Relaxed structures from a DFT study of the aqueous cleavage of the Si-O bond of SiF3-OSiH3 (a cluster model of SiO2) by water (helped by ethylenediamine); 3 further explicit waters

They can include metastable forms and fragments. Learned potentials proposed many of the starting structures.

The reactants' complex (2 C, 3 F, 19 H, 2 N, 5 O and 2 Si atoms, singlet), relaxed in B3LYP-D4 in a continuum of water:
33
pbc="F F F"
F 0.685 3.199 -2.743
Si 0.26 2.384 -1.449
F 0.785 3.225 -0.214
F 1.084 1.033 -1.491
O -1.29 2.127 -1.407
Si -2.94 2.311 -1.299
O -1.768 2.802 1.965
N 0.989 -2.652 1.11
C 0.236 -3.228 -0.015
C -0.133 -2.186 -1.062
N -1.076 -1.185 -0.536
O 2.408 0.986 1.629
O -0.351 0.536 1.51
O 3.188 -1.272 0.339
H -3.483 2.154 -2.666
H -3.24 3.658 -0.773
H -3.454 1.25 -0.411
H -1.234 1.994 1.749
H -1.301 3.532 1.535
H 1.245 -3.389 1.77
H 0.404 -1.997 1.633
H 0.87 -3.99 -0.495
H -0.684 -3.741 0.324
H 0.774 -1.659 -1.396
H -0.545 -2.717 -1.94
H -1.946 -1.645 -0.258
H -1.334 -0.54 -1.284
H 2.663 1.76 1.105
H 2.778 0.206 1.138
H 0.623 0.672 1.512
H -0.561 -0.096 0.759
H 3.959 -1.702 0.736
H 2.387 -1.83 0.627

The products' complex (2 C, 3 F, 19 H, 2 N, 5 O and 2 Si atoms, singlet), relaxed in B3LYP-D4 in a continuum of water:
33
pbc="F F F"
F -1.532 -1.314 -2.112
Si -0.725 0.063 -2.591
F -1.778 0.949 -1.545
F 0.213 -0.898 -3.628
O 0.571 1.873 0.518
Si 0.867 3.455 0.65
O 0.624 0.48 -1.726
N 1.427 -0.338 1.759
C 0.213 -0.877 2.43
C -0.994 -0.892 1.506
N -1.532 0.473 1.251
O -0.088 -3.49 -1.063
O -1.29 0.912 -3.914
O 2.013 -1.665 -0.668
H 2.08 3.741 1.476
H 1.094 4.101 -0.678
H -0.265 4.192 1.293
H -1.934 1.597 -3.684
H 0.532 1.064 -0.917
H 1.243 0.631 1.354
H 2.214 -0.283 2.413
H 0.427 -1.905 2.75
H 0.017 -0.271 3.326
H -0.738 -1.337 0.537
H -1.788 -1.497 1.961
H -2.003 0.851 2.08
H -0.743 1.153 0.959
H 0.076 -4.168 -1.736
H -0.667 -2.837 -1.501
H -2.201 0.465 0.471
H 1.713 -0.937 0.947
H 1.597 -0.901 -1.135
H 1.357 -2.389 -0.784

An intermediate (2 C, 3 F, 19 H, 2 N, 5 O and 2 Si atoms, singlet), relaxed in B3LYP-D4 in a continuum of water:
33
pbc="F F F"
F 1.385 -0.585 -1.338
Si 1.528 0.848 -0.381
F 1.628 2.347 0.49
F 0.698 1.651 -1.55
O 3.177 0.776 -0.509
Si 4.435 1.696 0.024
O -0.516 3.945 1.039
N -1.234 -1.49 -1.715
C -1.566 -2.776 -1.04
C -1.495 -2.684 0.475
N -0.138 -2.39 0.959
O -1.674 1.426 1.486
O 0.698 0.173 0.873
O -2.834 0.622 -0.828
H 4.392 3.061 -0.556
H 4.448 1.791 1.504
H 5.678 1.024 -0.425
H -0.328 4.472 1.83
H 0.315 3.456 0.855
H -1.376 -1.569 -2.728
H -1.845 -0.702 -1.373
H -0.873 -3.54 -1.422
H -2.585 -3.052 -1.343
H -1.879 -3.643 0.866
H -2.173 -1.893 0.833
H 0.521 -3.091 0.61
H -0.118 -2.472 1.978
H -0.816 0.954 1.351
H -1.422 2.372 1.4
H -0.242 -1.214 -1.573
H 0.422 -0.803 0.804
H -3.744 0.349 -0.634
H -2.466 0.943 0.039

An intermediate (2 C, 3 F, 19 H, 2 N, 5 O and 2 Si atoms, singlet), relaxed in B3LYP-D4 in a continuum of water:
33
pbc="F F F"
F -1.978 1.798 3.376
Si -1.091 1.388 2.073
F -0.501 2.943 1.948
F 0.422 0.799 2.162
O -1.825 1.385 0.62
Si -3.171 1.079 -0.276
O -0.689 -2.165 1.032
N 2.339 -1.111 -0.84
C 2.405 0.35 -0.683
C 1.8 1.159 -1.828
N 0.333 1.031 -1.86
O -1.593 -0.363 2.462
O -0.931 -1.353 -1.525
O 1.986 -2.387 1.509
H -2.822 1.255 -1.701
H -3.658 -0.299 -0.031
H -4.232 2.044 0.101
H 0.278 -2.265 1.242
H -0.74 -1.887 0.076
H 2.251 -1.909 0.652
H 3.015 -1.424 -1.539
H 3.462 0.632 -0.561
H 1.893 0.624 0.254
H 2.201 0.798 -2.79
H 2.114 2.214 -1.72
H -0.076 1.526 -1.063
H -0.042 1.485 -2.694
H -1.216 -1.152 1.834
H -2.525 -0.537 2.667
H -0.429 -0.491 -1.714
H -0.671 -1.972 -2.223
H 1.419 -1.389 -1.187
H 2.271 -1.805 2.228

An intermediate (2 C, 3 F, 19 H, 2 N, 5 O and 2 Si atoms, singlet), relaxed in B3LYP-D4 in a continuum of water:
33
pbc="F F F"
F 0.771 0.704 -1.853
Si 0.875 2.053 -0.625
F 1.073 3.446 0.346
F 0.351 3.022 -1.854
O 2.514 1.738 -0.534
Si 3.467 0.537 -1.126
O -0.185 1.54 2.928
N -1.575 -0.646 -1.98
C -1.434 -2.005 -1.386
C -1.237 -1.985 0.119
N 0.006 -1.297 0.543
O 0.292 -1.105 3.38
O -0.189 1.314 0.335
O -2.742 1.278 -0.286
H 3.589 0.588 -2.604
H 4.818 0.743 -0.543
H 2.987 -0.808 -0.718
H 0.512 2.155 3.2
H -0.157 1.531 1.914
H -1.925 -0.708 -2.943
H -2.229 -0.037 -1.431
H -0.593 -2.503 -1.891
H -2.351 -2.566 -1.607
H -1.2 -3.026 0.468
H -2.077 -1.485 0.62
H 0.832 -1.665 0.059
H 0.159 -1.411 1.568
H 0.176 -0.121 3.306
H 1.194 -1.229 3.713
H -0.661 -0.134 -2.01
H -0.048 -0.218 0.392
H -3.229 0.946 0.483
H -1.784 1.352 0.016

An intermediate (2 C, 3 F, 19 H, 2 N, 5 O and 2 Si atoms, singlet), relaxed in B3LYP-D4 in a continuum of water:
33
pbc="F F F"
F -0.666 -1.31 -2.104
Si -0.991 -0.447 -0.639
F -2.627 -0.343 -1.113
F -1.319 -1.924 0.171
O -1.252 0.512 0.758
Si -1.831 0.196 2.244
O 1.841 -1.574 1.972
N -0.709 1.181 -1.761
C -0.51 2.543 -1.201
C 0.903 2.808 -0.712
N 1.267 2.034 0.506
O 0.547 -3.818 0.819
O 0.734 -0.493 -0.265
O 1.068 -3.523 -1.966
H -0.944 -0.717 3.016
H -1.91 1.483 2.985
H -3.191 -0.405 2.214
H 1.281 -1.351 2.732
H 1.404 -1.129 1.201
H 0.055 0.98 -2.414
H -1.546 1.215 -2.35
H -0.709 3.279 -1.993
H -1.241 2.701 -0.399
H 1.005 3.875 -0.476
H 1.64 2.552 -1.488
H 2.225 2.252 0.805
H 0.639 2.247 1.289
H 1.142 -3.207 1.303
H -0.22 -3.241 0.623
H 1.194 0.997 0.307
H 0.446 -2.784 -2.105
H 1.281 -0.889 -0.958
H 0.993 -3.702 -1.003

An intermediate (2 C, 3 F, 19 H, 2 N, 5 O and 2 Si atoms, singlet), relaxed in B3LYP-D4 in a continuum of water:
33
pbc="F F F"
F -2.315 -2.448 1.291
Si -0.826 -2.066 0.495
F -0.628 -3.73 0.071
F 0.01 -2.391 1.967
O -0.989 -0.36 0.982
Si -2.295 0.351 1.662
O 0.708 -1.66 -0.316
N 1.16 1.277 1.124
C 1.18 2.241 -0.009
C 1.665 1.631 -1.311
N 0.77 0.575 -1.847
O 2.951 -0.928 0.969
O -1.719 -1.776 -1.017
O -2.03 0.618 -2.095
H -1.972 1.801 1.775
H -2.593 -0.142 3.032
H -3.525 0.226 0.838
H -2.554 -2.261 -1.025
H 0.975 -2.385 -0.899
H 1.073 1.775 2.017
H 0.339 0.605 1.06
H 0.166 2.653 -0.114
H 1.861 3.061 0.254
H 2.666 1.193 -1.191
H 1.729 2.435 -2.057
H 1.081 0.293 -2.784
H 0.764 -0.307 -1.249
H 2.129 -1.307 0.552
H 3.061 -1.41 1.802
H -0.228 0.872 -1.936
H 2.016 0.683 1.169
H -2.64 1.158 -1.572
H -1.986 -0.275 -1.636

An intermediate (2 C, 3 F, 19 H, 2 N, 5 O and 2 Si atoms, singlet), relaxed in B3LYP-D4 in a continuum of water:
33
pbc="F F F"
F -1.007 1.346 3.046
Si -0.227 1.508 1.548
F -0.341 3.188 1.566
F 1.291 1.578 2.309
O -1.669 1.312 0.648
Si -3.244 1.193 1.04
O 0.709 1.589 -0.053
N 1.772 -2.513 0.291
C 0.307 -2.658 0.4
C -0.397 -1.305 0.429
N 0.071 -0.45 1.55
O 1.574 -0.011 -3.329
O -0.561 1.573 -2.42
O 2.564 -0.059 -0.735
H -3.531 -0.024 1.845
H -3.732 2.374 1.802
H -4.024 1.103 -0.222
H 1.484 0.945 -0.251
H 0.155 1.618 -0.879
H 2.165 -3.278 -0.257
H 2.213 -2.577 1.21
H -0.063 -3.203 -0.482
H 0.024 -3.248 1.289
H -0.212 -0.768 -0.509
H -1.48 -1.445 0.53
H -0.317 -0.811 2.427
H 1.084 -0.562 1.652
H 0.807 0.569 -3.125
H 2.08 0.467 -4.004
H -1.437 1.154 -2.407
H -0.701 2.443 -2.825
H 2.338 -0.079 -1.694
H 2.307 -0.97 -0.392
